Relaxed structures from a DFT study of interstitial O in amorphous In-Ga-Zn oxide (In:Ga:Zn = 1:3:6)

They can include metastable forms and reference structures, such as a clean host or a free molecule. Learned potentials proposed many of the starting structures, and made any amorphous part.

A periodic cell (Ga21In7O85Zn42), relaxed in r2SCAN:
155
Lattice="12.4301 0 0 0 12.4301 0 0 0 12.4301" pbc="T T T"
Ga 8.18 9.506 0.15
O 0.55 4.313 0.236
Ga 3.635 8.801 0.334
Zn 5.639 11.454 0.328
Zn 3.33 1.494 0.444
Zn 6.214 6.877 0.442
Zn 5.147 4.11 0.922
O 3.501 5.217 0.895
O 5.046 9.775 1.028
O 7.518 11.037 1.007
Zn 11.379 3.445 1.132
Zn 11.281 8.569 1.331
Ga 8.801 12.332 1.271
O 4.481 0.231 1.384
Ga 1.95 4.338 1.391
O 9.366 8.917 1.383
O 11.511 6.527 1.458
Zn 9.581 5.891 1.651
O 0.685 9.926 1.696
O 2.542 2.66 1.806
O 2.751 8.148 1.779
O 10.64 12.146 1.856
O 9.666 3.897 2.035
O 7.898 1.16 2.229
O 5.707 6.329 2.165
Zn 5.998 1.024 2.289
O 5.803 3.017 2.37
Zn 7.913 3.125 2.572
Zn 0.074 11.562 2.588
O 1.688 0.199 2.733
O 12.288 2.899 2.815
In 3.587 6.485 2.778
O 1.641 5.404 2.877
Zn 5.226 9.449 2.881
Zn 3.529 12.128 3.049
Ga 1.373 1.941 3.118
Zn 0.178 6.81 3.067
Ga 1.883 9.296 3.097
O 8.465 6.599 3.205
O 11.219 8.305 3.398
In 9.107 8.703 3.46
Ga 6.499 7.141 3.585
O 3.477 10.284 3.633
Zn 10.607 3.283 3.684
Zn 10.244 0.054 3.767
O 7.024 8.986 3.785
O 4.63 7.851 4.017
O 4.996 0.69 4.094
In 4.706 2.957 4.169
O 1.596 7.752 4.152
O 0.687 10.395 4.258
O 7.538 3.767 4.379
O 4.093 4.954 4.389
O 9.719 1.768 4.535
O 2.463 2.602 4.539
O 9.779 10.702 4.501
O 12.099 0.494 4.566
Zn 2.143 4.535 4.554
O 10.575 4.696 5.032
In 8.536 5.469 5.045
In 11.421 9.367 5.18
Zn 3.911 9.247 5.258
Zn 8.023 2.266 5.43
O 6.708 6.611 5.362
Ga 0.836 11.814 5.43
O 9.435 8.149 5.668
O 7.479 0.388 5.932
Ga 5.644 0.523 5.854
Zn 11.028 1.418 5.906
O 1.048 5.159 5.939
Zn 4.981 5.857 5.92
Zn 1.496 7.055 5.979
Zn 7.228 8.491 5.959
Zn 8.694 11.277 5.997
O 5.292 2.342 6.148
O 2.124 0.294 6.311
Ga 11.876 4.43 6.271
Zn 2.153 2.212 6.445
O 12.217 7.969 6.599
O 5.364 9.013 6.569
O 12.335 2.63 6.748
O 12.233 10.863 6.749
O 2.658 9.655 6.782
O 3.32 6.521 6.853
O 9.977 0.201 7.101
O 8.67 5.768 7.126
O 7.861 9.969 7.169
O 4.995 11.955 7.25
O 8.112 2.69 7.335
In 10.348 7.085 7.263
Zn 3.08 11.491 7.426
O 3.143 3.449 7.576
O 5.59 4.97 7.618
Zn 3.988 8.213 7.633
Zn 0.895 9.365 7.556
Ga 5.068 3.226 7.757
O 11.211 5.151 7.848
Zn 6.04 10.36 7.847
Ga 8.423 1.009 7.949
Ga 11.265 11.717 8.13
Zn 9.068 4.132 8.187
Ga 2.927 5.227 8.193
Zn 7.046 6.034 8.365
Ga 12.124 2.24 8.579
O 1.384 6.215 8.703
O 0.031 0.492 8.91
O 7.366 12.326 8.901
O 10.364 2.758 8.969
O 6.871 7.848 9.038
In 8.569 9.322 9.032
O 10.455 10.41 9.009
O 9.986 7.769 9.232
Zn 5.253 0.049 9.297
O 5.214 2.182 9.324
Ga 12.392 5.207 9.296
O 9.61 1.581 9.445
O 3.455 8.253 9.41
O 0.742 9.079 9.413
O 3.149 11.902 9.353
O 0.627 3.486 9.514
O 8.251 5.119 9.701
O 5.482 10.146 9.797
O 3.554 4.845 9.893
Ga 1.778 7.654 9.903
Zn 3.471 10.12 10.01
Zn 11.342 9.082 10.111
Zn 1.553 0.102 10.296
Zn 3.473 3.001 10.353
Ga 5.885 8.445 10.493
Zn 9.665 6.357 10.576
O 11.519 5.89 10.681
Zn 7.943 11.969 10.715
O 8.536 10.164 10.9
Ga 6.079 2.054 11.077
O 6.073 0.209 11.232
O 2.207 1.748 11.201
Zn 9.47 2.146 11.361
Zn 0.611 2.844 11.39
Ga 7.665 4.719 11.415
O 7.686 2.85 11.483
Zn 3.572 5.95 11.467
O 1.817 6.936 11.557
O 4.622 7.632 11.691
O 0.392 11.771 11.679
O 2.603 9.933 11.757
O 7.131 8.188 11.894
O 11.894 8.899 11.929
O 9.302 0.278 11.959
O 11.288 2.193 12.037
O 4.654 2.699 11.998
O 6.013 5.168 11.955
Zn 11.284 0.211 12.319
O 8.922 5.749 12.267
Zn 0.122 6.313 12.26
Ga 0.837 10.082 12.259

A periodic cell (Ga21In7O85Zn42), relaxed in HSE06:
155
Lattice="12.4301 0 0 0 12.4301 0 0 0 12.4301" pbc="T T T"
O 0.558 4.309 0.244
Ga 8.172 9.507 0.154
Ga 3.641 8.8 0.333
Zn 5.636 11.46 0.335
Zn 3.337 1.496 0.437
Zn 6.203 6.861 0.428
Zn 5.147 4.095 0.916
O 3.514 5.219 0.889
O 5.044 9.774 1.027
O 7.518 11.047 0.991
Zn 11.397 3.418 1.146
Zn 11.257 8.572 1.323
Ga 8.8 12.336 1.257
O 4.487 0.235 1.392
Ga 1.965 4.348 1.383
O 9.346 8.927 1.398
O 11.515 6.541 1.455
Zn 9.589 5.88 1.646
O 0.709 9.946 1.711
O 2.54 2.667 1.788
O 2.772 8.15 1.785
O 10.628 12.142 1.857
O 9.679 3.893 2.035
O 7.896 1.158 2.214
O 5.708 6.357 2.168
Zn 5.994 1.037 2.311
O 5.797 3.023 2.391
Zn 7.928 3.114 2.58
Zn 0.089 11.568 2.621
O 1.696 0.213 2.766
O 12.301 2.895 2.834
In 3.605 6.488 2.77
O 1.666 5.415 2.862
Zn 5.212 9.43 2.878
Ga 1.397 1.957 3.11
Zn 0.186 6.822 3.054
Ga 1.892 9.296 3.1
Zn 3.535 12.129 3.058
O 8.469 6.597 3.214
O 11.211 8.32 3.392
In 9.108 8.693 3.468
Ga 6.508 7.14 3.591
O 3.481 10.282 3.638
Zn 10.609 3.286 3.688
Zn 10.225 0.038 3.765
O 7.031 8.977 3.794
O 4.63 7.846 4.023
O 4.998 0.701 4.108
O 1.589 7.756 4.145
In 4.715 2.965 4.183
O 0.692 10.382 4.278
O 7.561 3.766 4.382
O 4.105 4.953 4.385
O 9.723 1.763 4.529
O 2.482 2.613 4.532
Zn 2.155 4.545 4.54
O 9.769 10.69 4.512
O 12.073 0.451 4.57
O 10.566 4.693 5.037
In 8.535 5.468 5.044
In 11.416 9.362 5.172
Zn 3.906 9.247 5.263
Zn 8.041 2.264 5.437
O 6.712 6.607 5.36
Ga 0.821 11.802 5.444
O 9.453 8.153 5.67
O 7.478 0.386 5.934
Ga 5.651 0.533 5.861
Zn 11.025 1.402 5.902
O 1.034 5.156 5.906
Zn 4.978 5.862 5.92
Zn 1.482 7.046 5.969
Zn 7.213 8.496 5.952
Zn 8.691 11.27 6.012
O 5.294 2.349 6.15
O 2.099 0.295 6.317
Ga 11.872 4.432 6.264
Zn 2.153 2.215 6.432
O 12.21 7.972 6.586
O 5.354 9.005 6.578
O 12.32 2.633 6.742
O 2.651 9.659 6.788
O 12.217 10.858 6.76
O 3.313 6.518 6.855
O 9.973 0.198 7.109
O 8.677 5.772 7.116
O 7.859 9.957 7.182
O 4.996 11.956 7.243
O 8.113 2.684 7.336
In 10.348 7.088 7.256
Zn 3.08 11.503 7.423
O 3.142 3.455 7.573
O 5.587 4.973 7.621
Zn 3.961 8.215 7.636
Zn 0.882 9.362 7.551
Ga 5.062 3.234 7.756
O 11.221 5.168 7.833
Zn 6.033 10.352 7.845
Ga 8.424 1.01 7.952
Ga 11.257 11.716 8.137
Zn 9.061 4.134 8.178
Ga 2.933 5.229 8.197
Zn 7.05 6.037 8.367
Ga 12.115 2.242 8.568
O 1.389 6.206 8.707
O 0.017 0.499 8.906
O 7.363 12.34 8.901
O 10.357 2.749 8.95
In 8.576 9.314 9.032
O 10.441 10.427 9.028
O 6.885 7.849 9.053
O 9.989 7.774 9.214
Zn 5.249 0.053 9.293
O 5.216 2.19 9.319
Ga 12.392 5.207 9.283
O 9.619 1.607 9.429
O 3.434 8.254 9.412
O 0.727 9.064 9.405
O 3.146 11.893 9.352
O 0.604 3.485 9.509
O 8.253 5.117 9.698
O 5.476 10.136 9.794
O 3.553 4.844 9.893
Ga 1.766 7.652 9.902
Zn 3.47 10.116 10.021
Zn 11.342 9.095 10.116
Zn 1.551 0.112 10.294
Zn 3.49 2.998 10.352
Ga 5.901 8.452 10.501
Zn 9.67 6.348 10.56
O 11.523 5.892 10.665
Zn 7.931 11.949 10.712
O 8.513 10.143 10.894
Ga 6.088 2.05 11.066
O 6.068 0.211 11.225
O 2.209 1.758 11.196
Zn 9.476 2.125 11.351
Zn 0.608 2.849 11.385
Ga 7.68 4.71 11.411
O 7.693 2.845 11.463
Zn 3.56 5.962 11.46
O 1.806 6.933 11.552
O 4.623 7.637 11.68
O 0.404 11.78 11.692
O 2.599 9.924 11.765
O 9.303 0.267 11.948
O 7.121 8.194 11.911
O 11.887 8.939 11.941
O 11.292 2.187 12.044
O 4.669 2.688 11.993
O 6.037 5.15 11.966
Zn 11.285 0.207 12.331
O 8.93 5.743 12.259
Zn 0.115 6.293 12.252
Ga 0.842 10.097 12.279

A periodic cell (Ga21In7O85Zn42, charge -1, net moment 1 μB), relaxed in r2SCAN:
155
Lattice="12.4301 0 0 0 12.4301 0 0 0 12.4301" pbc="T T T"
Ga 8.184 9.559 0.12
O 0.572 4.301 0.249
Ga 3.652 8.803 0.341
Zn 5.695 11.466 0.293
Zn 6.274 6.869 0.415
Zn 3.348 1.511 0.453
Zn 5.168 4.09 0.937
O 3.513 5.189 0.909
O 5.05 9.801 1.027
O 7.536 11.06 1.035
Zn 11.348 3.378 1.087
Zn 11.273 8.566 1.315
Ga 8.8 12.386 1.278
O 4.508 0.228 1.357
Ga 1.954 4.315 1.423
O 9.357 8.922 1.351
O 11.52 6.532 1.462
Zn 9.599 5.879 1.653
O 0.697 9.924 1.7
O 2.772 8.153 1.795
O 2.596 2.659 1.879
O 10.651 12.159 1.883
O 9.683 3.894 2.035
O 5.713 6.378 2.151
Zn 5.996 1.034 2.296
O 7.892 1.167 2.291
O 5.805 3.025 2.416
Zn 7.937 3.127 2.621
Zn 0.064 11.557 2.586
O 1.683 0.198 2.674
O 12.295 2.905 2.781
In 3.606 6.484 2.778
O 1.645 5.419 2.881
Zn 5.217 9.437 2.877
Zn 3.516 12.107 2.992
Ga 1.345 1.916 3.145
Zn 0.171 6.818 3.077
Ga 1.875 9.297 3.107
O 8.468 6.62 3.189
O 11.222 8.326 3.378
In 9.11 8.724 3.432
Ga 6.518 7.143 3.584
O 3.467 10.284 3.634
Zn 10.63 3.31 3.686
Zn 10.25 0.083 3.779
O 7.025 8.994 3.791
O 4.631 7.856 4.041
O 4.944 0.689 4.073
In 4.598 2.923 4.144
O 1.573 7.766 4.171
O 0.672 10.423 4.27
O 7.632 3.822 4.406
O 4.083 4.949 4.383
O 9.719 1.799 4.537
O 9.789 10.689 4.459
O 12.125 0.555 4.557
O 2.395 2.604 4.587
Zn 2.127 4.552 4.558
O 10.641 4.752 5.001
In 8.603 5.54 5.061
In 11.423 9.356 5.184
Zn 3.9 9.268 5.272
O 6.716 6.622 5.369
Zn 8.026 2.31 5.472
Ga 0.786 11.832 5.471
O 9.467 8.072 5.632
Ga 5.614 0.534 5.824
O 7.453 0.377 5.901
Zn 11.021 1.443 5.915
Zn 4.988 5.841 5.915
Zn 8.688 11.246 5.939
O 1.081 5.161 5.976
Zn 1.505 7.071 6.014
Zn 7.169 8.498 5.951
O 5.314 2.364 6.105
O 2.07 0.323 6.349
Ga 11.887 4.46 6.29
Zn 2.063 2.239 6.517
O 12.227 7.993 6.617
O 5.35 9.085 6.592
O 12.245 2.66 6.828
O 2.628 9.652 6.795
O 12.191 10.9 6.781
O 3.348 6.536 6.866
O 9.94 0.154 6.98
O 7.893 9.919 7.115
O 8.696 5.707 7.156
O 4.927 11.977 7.197
In 10.348 7.093 7.291
O 8.101 2.615 7.4
Zn 3.045 11.494 7.416
O 3.158 3.458 7.574
O 5.595 4.961 7.614
Zn 3.998 8.241 7.65
Zn 0.85 9.415 7.585
Ga 5.078 3.21 7.736
O 11.274 5.241 7.839
Zn 6.09 10.463 7.839
Ga 8.34 0.874 7.883
Ga 2.958 5.233 8.208
Ga 11.152 11.777 8.174
Zn 9.067 4.062 8.275
Zn 7.059 6.03 8.36
Ga 11.934 2.321 8.69
O 1.417 6.21 8.724
O 7.176 12.108 8.736
O 12.362 0.554 8.937
O 10.458 10.329 8.931
O 6.842 7.858 9.02
In 8.543 9.312 9.029
Zn 5.17 0.02 9.342
O 5.219 2.165 9.308
O 10.358 3.002 9.291
Ga 12.413 5.194 9.307
O 9.957 7.761 9.253
O 3.46 8.237 9.428
O 0.755 9.083 9.441
O 3.109 11.907 9.354
O 9.333 0.761 9.475
O 0.685 3.488 9.498
O 8.227 5.162 9.716
O 5.42 10.146 9.804
O 3.591 4.846 9.912
Ga 1.78 7.644 9.917
Zn 3.426 10.115 10.009
Zn 11.336 9.064 10.105
Zn 1.498 0.147 10.274
Zn 3.521 2.996 10.355
Ga 5.856 8.456 10.482
Zn 9.684 6.331 10.578
Zn 8.087 12.077 10.568
O 11.561 5.949 10.673
Zn 9.638 2.104 10.924
O 8.516 10.228 10.869
Ga 6.144 2.053 11.051
O 6.169 0.206 11.188
O 2.252 1.749 11.209
O 7.783 2.808 11.343
Zn 0.657 2.855 11.374
Ga 7.719 4.664 11.425
Zn 3.565 5.945 11.49
O 1.829 6.943 11.583
O 4.637 7.615 11.711
O 0.389 11.781 11.682
O 2.602 9.925 11.771
O 7.134 8.229 11.87
O 11.881 8.931 11.928
O 9.319 0.36 12.009
O 11.357 2.171 11.989
O 4.717 2.675 11.998
O 6.082 5.129 12.009
Zn 11.274 0.224 12.329
O 8.946 5.74 12.274
Zn 0.142 6.286 12.279
Ga 0.837 10.095 12.26

A periodic cell (Ga21In7O85Zn42, charge -1, net moment 1 μB), relaxed in HSE06:
155
Lattice="12.4301 0 0 0 12.4301 0 0 0 12.4301" pbc="T T T"
Ga 8.181 9.549 0.129
O 0.579 4.303 0.255
Ga 3.658 8.806 0.342
Zn 5.684 11.471 0.307
Zn 3.354 1.51 0.443
Zn 6.254 6.857 0.41
Zn 5.161 4.087 0.935
O 3.524 5.207 0.903
O 5.05 9.797 1.032
O 7.538 11.066 1.01
Zn 11.374 3.373 1.112
Zn 11.25 8.572 1.312
Ga 8.797 12.39 1.253
O 4.506 0.233 1.366
Ga 1.97 4.338 1.409
O 9.335 8.913 1.373
O 11.522 6.545 1.458
Zn 9.603 5.876 1.649
O 0.718 9.952 1.714
O 2.588 2.674 1.844
O 2.788 8.158 1.799
O 10.633 12.154 1.87
O 9.692 3.896 2.037
O 7.883 1.172 2.25
O 5.709 6.404 2.161
Zn 5.984 1.052 2.316
O 5.793 3.037 2.432
Zn 7.95 3.115 2.627
Zn 0.076 11.57 2.625
O 1.691 0.219 2.701
O 12.309 2.906 2.808
In 3.614 6.496 2.781
O 1.666 5.429 2.87
Zn 5.204 9.421 2.88
Zn 3.52 12.117 3.01
Ga 1.38 1.943 3.125
Zn 0.179 6.831 3.065
Ga 1.88 9.302 3.11
O 8.47 6.609 3.211
O 11.222 8.335 3.376
In 9.114 8.708 3.45
Ga 6.527 7.142 3.593
O 3.47 10.286 3.637
Zn 10.629 3.309 3.689
Zn 10.223 0.054 3.768
O 7.032 8.983 3.803
O 4.941 0.711 4.087
O 4.63 7.855 4.051
In 4.627 2.944 4.169
O 1.581 7.766 4.162
O 0.677 10.402 4.291
O 7.629 3.799 4.414
O 4.089 4.955 4.385
O 9.72 1.786 4.513
Zn 2.134 4.559 4.548
O 9.772 10.668 4.455
O 12.091 0.491 4.552
O 2.422 2.616 4.572
O 10.614 4.736 5.016
In 8.583 5.512 5.064
In 11.415 9.348 5.183
Zn 3.886 9.273 5.278
O 6.717 6.62 5.372
Zn 8.041 2.275 5.468
Ga 0.771 11.811 5.485
O 9.507 8.098 5.644
Ga 5.619 0.54 5.83
O 7.443 0.362 5.867
Zn 11.014 1.417 5.894
O 1.052 5.154 5.945
Zn 4.979 5.856 5.92
Zn 7.13 8.512 5.946
Zn 8.672 11.232 5.939
Zn 1.486 7.06 6.002
O 5.309 2.368 6.12
O 2.056 0.318 6.338
Ga 11.872 4.449 6.289
Zn 2.077 2.232 6.494
O 12.226 7.987 6.61
O 5.329 9.085 6.602
O 12.217 2.651 6.817
O 2.618 9.664 6.802
O 12.173 10.89 6.788
O 3.333 6.535 6.873
O 9.932 0.126 6.955
O 8.699 5.712 7.143
O 7.881 9.909 7.129
O 4.934 11.984 7.198
In 10.35 7.089 7.28
O 8.132 2.591 7.391
Zn 3.049 11.511 7.416
O 3.147 3.466 7.572
O 5.591 4.965 7.617
Zn 0.836 9.412 7.581
Ga 5.062 3.224 7.738
Zn 3.963 8.251 7.654
O 11.261 5.23 7.838
Zn 6.089 10.464 7.848
Ga 8.386 0.869 7.904
Ga 2.953 5.239 8.212
Ga 11.149 11.795 8.18
Zn 9.056 4.056 8.262
Zn 7.065 6.033 8.359
Ga 11.936 2.297 8.674
O 1.411 6.205 8.729
O 7.223 12.163 8.768
O 12.411 0.547 8.895
O 6.867 7.854 9.039
In 8.556 9.312 9.023
O 10.439 10.37 8.961
O 9.969 7.772 9.23
Zn 5.197 0.041 9.317
O 5.215 2.186 9.307
O 10.323 2.911 9.263
Ga 12.408 5.198 9.297
O 9.554 0.807 9.411
O 3.436 8.246 9.431
O 0.732 9.071 9.433
O 3.124 11.901 9.354
O 0.638 3.484 9.5
O 8.238 5.153 9.708
O 5.437 10.134 9.802
O 3.58 4.85 9.91
Ga 1.764 7.652 9.916
Zn 3.445 10.119 10.025
Zn 11.332 9.097 10.115
Zn 1.513 0.148 10.268
Zn 3.528 2.999 10.355
Ga 5.883 8.459 10.49
Zn 9.681 6.339 10.562
Zn 8.047 12.039 10.603
O 11.549 5.93 10.664
O 8.518 10.194 10.87
Ga 6.136 2.053 11.045
Zn 9.63 2.1 10.991
O 6.134 0.217 11.191
O 2.249 1.76 11.203
O 7.777 2.807 11.316
Zn 0.649 2.858 11.376
Ga 7.731 4.663 11.417
Zn 3.55 5.965 11.481
O 1.811 6.942 11.573
O 4.637 7.625 11.699
O 0.401 11.787 11.682
O 2.601 9.918 11.778
O 7.125 8.228 11.891
O 11.875 8.968 11.943
O 9.313 0.345 11.982
O 11.358 2.169 12.013
O 4.72 2.679 11.996
O 6.105 5.115 12.02
Zn 11.277 0.217 12.335
O 8.955 5.732 12.263
Zn 0.127 6.274 12.268
Ga 0.843 10.111 12.279

A periodic cell (Ga21In7O85Zn42, charge -1, net moment 1 μB), relaxed in HSE06:
155
Lattice="12.4301 0 0 0 12.4301 0 0 0 12.4301" pbc="T T T"
Ga 8.178 9.542 0.124
Zn 3.357 1.563 0.342
O 0.547 4.322 0.253
Ga 3.621 8.756 0.324
Zn 5.595 11.474 0.334
Zn 6.23 6.848 0.408
Zn 5.166 4.074 0.923
O 3.5 5.174 0.921
O 7.535 11.125 0.897
O 5.007 9.78 1.014
Zn 11.37 3.394 1.129
Ga 8.808 -0.001 1.187
Zn 11.265 8.575 1.318
O 4.433 0.253 1.382
Ga 1.935 4.329 1.42
O 9.356 9.007 1.376
O 11.495 6.561 1.462
Zn 9.573 5.909 1.595
O 0.701 9.897 1.671
O 2.481 2.617 1.778
O 2.768 8.122 1.8
O 10.624 12.148 1.828
O 9.659 3.926 1.984
O 7.851 1.216 2.132
O 5.668 6.374 2.143
Zn 5.941 1.077 2.311
O 5.762 3.052 2.485
Zn 0.076 11.524 2.515
Zn 7.916 3.135 2.609
O 12.245 2.897 2.842
In 3.574 6.441 2.782
O 1.606 0.205 2.908
O 1.621 5.389 2.901
Zn 5.131 9.409 2.862
Zn 3.475 12.114 3.037
Ga 1.344 1.976 3.144
O 8.428 6.676 3.107
Ga 1.83 9.231 3.1
Zn 12.411 6.689 3.217
O 11.144 8.355 3.392
In 9.057 8.759 3.431
Ga 6.478 7.146 3.562
O 3.404 10.259 3.63
Zn 10.579 3.497 3.683
O 6.975 8.998 3.766
Zn 10.264 12.402 3.759
O 4.58 7.831 4.013
O 4.92 0.691 4.097
In 4.551 2.912 4.205
O 1.458 7.739 4.189
O 0.61 10.427 4.225
O 9.716 1.767 4.309
O 7.777 3.85 4.397
O 4.041 4.932 4.405
O 2.393 2.612 4.591
Zn 2.071 4.552 4.615
O 9.729 10.702 4.571
O 11.973 0.522 4.692
O 10.822 5.171 4.718
In 8.668 5.63 4.969
In 11.397 9.384 5.161
O 6.709 6.588 5.309
Zn 3.858 9.207 5.252
Ga 0.813 11.845 5.397
Zn 8.143 2.38 5.532
O 9.347 8.1 5.629
O 7.489 0.498 5.732
Ga 5.673 0.564 5.821
Zn 10.966 1.621 5.852
Zn 5.01 5.782 5.923
Zn 7.213 8.49 5.916
O 0.917 5.069 5.992
Zn 1.381 6.948 6.003
O 5.264 2.364 6.146
Zn 8.631 11.398 6.065
Ga 11.662 4.366 6.242
O 2.13 0.277 6.261
O 10.026 3.222 6.386
Zn 2.015 2.218 6.581
O 12.164 8.006 6.593
O 5.327 8.915 6.553
O 12.237 10.866 6.728
O 3.307 6.412 6.848
O 2.665 9.644 6.791
O 12.405 2.56 6.872
O 9.956 0.289 7.138
O 8.684 5.778 7.067
In 10.325 7.117 7.243
O 7.808 10.007 7.161
O 5.071 11.956 7.235
Zn 3.111 11.522 7.384
Zn 0.891 9.373 7.543
O 7.696 2.72 7.576
O 5.678 4.935 7.62
Zn 3.911 8.12 7.606
Ga 5.839 3.127 7.74
O 11.169 5.222 7.847
Zn 5.949 10.246 7.806
O 2.919 3.313 7.864
Zn 9.167 4.111 8.086
Ga 11.264 11.71 8.077
Ga 8.653 1.233 8.167
Ga 2.938 5.13 8.207
Zn 7.115 6.061 8.341
Ga 11.813 2.206 8.627
O 1.409 6.181 8.722
O 10.448 10.396 8.938
O 7.556 0.075 8.968
O 12.348 0.483 8.977
O 6.883 7.859 9.045
In 8.553 9.364 8.999
O 9.976 2.284 9.123
Zn 5.363 0.049 9.243
O 9.937 7.803 9.183
O 5.328 2.166 9.288
Ga 12.363 5.243 9.263
O 3.125 11.887 9.31
O 3.45 8.259 9.401
O 0.738 9.037 9.395
O 0.247 3.472 9.591
O 8.327 5.094 9.64
O 5.487 10.143 9.764
Zn 3.456 2.915 9.902
O 3.586 4.857 9.915
Ga 1.787 7.625 9.906
Zn 3.459 10.127 9.989
Zn 11.335 9.058 10.068
Zn 1.533 0.144 10.24
Zn 9.691 6.37 10.522
Ga 5.876 8.443 10.486
O 11.578 6.079 10.628
Zn 7.937 11.96 10.768
O 8.558 10.163 10.871
O 2.258 1.802 11.073
Ga 6.111 2.043 11.055
Zn 9.614 2.169 11.099
O 6.054 0.187 11.201
O 7.773 2.802 11.316
Zn 0.672 2.869 11.386
Ga 7.737 4.669 11.357
Zn 3.544 5.906 11.485
O 1.831 6.965 11.587
O 4.628 7.602 11.678
O 2.605 9.894 11.742
O 0.47 11.809 11.729
O 9.36 0.356 11.875
O 7.103 8.234 11.907
O 11.847 8.985 11.912
O 11.341 2.185 12.025
O 4.734 2.691 12
O 6.131 5.113 12.007
O 8.966 5.738 12.197
Ga 0.846 10.082 12.23
Zn 11.322 0.224 12.301
Zn 0.129 6.307 12.275

A periodic cell (Ga21In7O85Zn42, charge -2), relaxed in r2SCAN:
155
Lattice="12.4301 0 0 0 12.4301 0 0 0 12.4301" pbc="T T T"
Ga 8.193 9.511 0.112
O 0.553 4.325 0.24
Ga 3.61 8.744 0.329
Zn 5.611 11.453 0.33
Zn 3.339 1.557 0.353
Zn 6.23 6.846 0.419
Zn 5.166 4.08 0.947
O 3.478 5.162 0.942
O 7.541 11.083 0.903
O 5.013 9.762 1.015
Zn 11.352 3.429 1.107
Ga 8.806 12.409 1.167
Zn 11.306 8.545 1.347
O 4.414 0.224 1.35
O 9.376 8.952 1.353
Ga 1.91 4.296 1.454
O 11.488 6.528 1.483
Zn 9.56 5.907 1.599
O 0.671 9.883 1.679
O 2.502 2.597 1.813
O 2.747 8.118 1.803
O 10.625 12.137 1.795
O 7.792 1.226 2.004
O 9.678 3.94 1.999
O 5.654 6.355 2.145
Zn 5.904 1.091 2.255
O 5.723 3.038 2.485
Zn 0.046 11.518 2.541
Zn 8.02 3.034 2.687
O 1.626 0.169 2.812
O 12.281 2.916 2.792
In 3.528 6.435 2.814
O 1.58 5.363 2.927
Zn 5.131 9.399 2.869
Zn 3.481 12.084 3.018
O 8.434 6.674 3.121
Ga 1.801 9.206 3.116
Ga 1.321 1.92 3.161
Zn 12.28 6.562 3.341
O 11.154 8.338 3.403
In 9.06 8.777 3.422
Ga 6.482 7.13 3.56
O 3.398 10.24 3.63
Zn 10.261 0.061 3.733
Zn 10.636 3.455 3.694
O 6.969 8.998 3.76
O 4.581 7.82 4.026
O 4.918 0.659 4.078
O 9.67 1.808 4.209
In 4.524 2.897 4.197
O 1.474 7.7 4.198
O 0.624 10.415 4.236
O 7.689 3.856 4.405
O 4.013 4.93 4.428
O 9.74 10.752 4.521
O 12.04 0.566 4.614
O 2.365 2.587 4.608
Zn 2.041 4.527 4.636
O 10.913 5.233 4.634
In 8.688 5.581 4.969
In 11.381 9.404 5.174
O 6.718 6.593 5.317
Zn 3.852 9.199 5.255
Ga 0.813 11.867 5.389
Zn 8.22 2.382 5.506
O 9.383 8.188 5.643
O 7.494 0.504 5.74
Ga 5.673 0.56 5.807
Zn 10.927 1.62 5.837
Zn 5.016 5.782 5.918
Zn 7.224 8.484 5.922
O 0.927 5.076 6.033
Zn 1.403 6.953 6.015
Zn 8.638 11.403 6.023
O 5.216 2.344 6.154
Ga 11.655 4.368 6.247
O 2.142 0.28 6.267
O 10.015 3.35 6.376
O 5.333 8.922 6.549
Zn 1.999 2.224 6.603
O 12.194 8.023 6.605
O 12.24 10.887 6.725
O 2.676 9.648 6.803
O 12.422 2.573 6.877
O 3.323 6.42 6.86
O 9.949 0.287 7.117
O 8.675 5.853 7.06
O 7.8 10.024 7.139
O 5.071 11.957 7.239
In 10.342 7.152 7.253
Zn 3.114 11.522 7.388
Zn 0.901 9.389 7.549
O 7.686 2.719 7.561
O 5.674 4.932 7.617
Zn 3.933 8.124 7.617
Ga 5.832 3.115 7.729
Zn 5.947 10.256 7.808
O 2.931 3.31 7.883
O 11.192 5.277 7.855
Zn 9.172 4.134 8.037
Ga 11.262 11.727 8.076
Ga 8.639 1.232 8.15
Ga 2.953 5.131 8.218
Zn 7.112 6.064 8.327
Ga 11.814 2.22 8.612
O 1.432 6.196 8.742
O 10.458 10.391 8.924
O 7.551 0.053 8.953
O 12.356 0.491 8.982
O 6.858 7.86 9.025
In 8.542 9.373 8.986
O 9.974 2.261 9.117
Zn 5.382 0.057 9.235
O 9.934 7.813 9.212
O 5.328 2.16 9.294
Ga 12.372 5.263 9.275
O 3.13 11.905 9.314
O 3.472 8.275 9.416
O 0.746 9.058 9.407
O 0.241 3.485 9.599
O 8.333 5.098 9.624
O 5.495 10.152 9.773
Zn 3.463 2.911 9.921
O 3.601 4.856 9.934
Ga 1.799 7.642 9.923
Zn 3.464 10.15 9.996
Zn 11.331 9.061 10.08
Zn 1.527 0.146 10.234
Zn 9.699 6.37 10.528
Ga 5.851 8.428 10.479
O 11.593 6.106 10.649
Zn 7.942 11.96 10.757
O 8.572 10.164 10.869
O 2.256 1.797 11.077
Ga 6.107 2.042 11.073
Zn 9.615 2.165 11.084
O 6.065 0.178 11.206
O 7.775 2.798 11.296
Ga 7.731 4.668 11.344
Zn 0.672 2.865 11.384
Zn 3.53 5.883 11.515
O 1.84 6.984 11.611
O 4.622 7.583 11.691
O 2.606 9.902 11.747
O 0.467 11.808 11.716
O 9.367 0.345 11.851
O 7.109 8.207 11.884
O 11.849 8.97 11.917
O 11.337 2.19 12.019
O 4.718 2.694 12.006
O 6.12 5.109 12.007
O 8.967 5.731 12.194
Ga 0.84 10.084 12.239
Zn 11.329 0.23 12.309
Zn 0.14 6.319 12.307
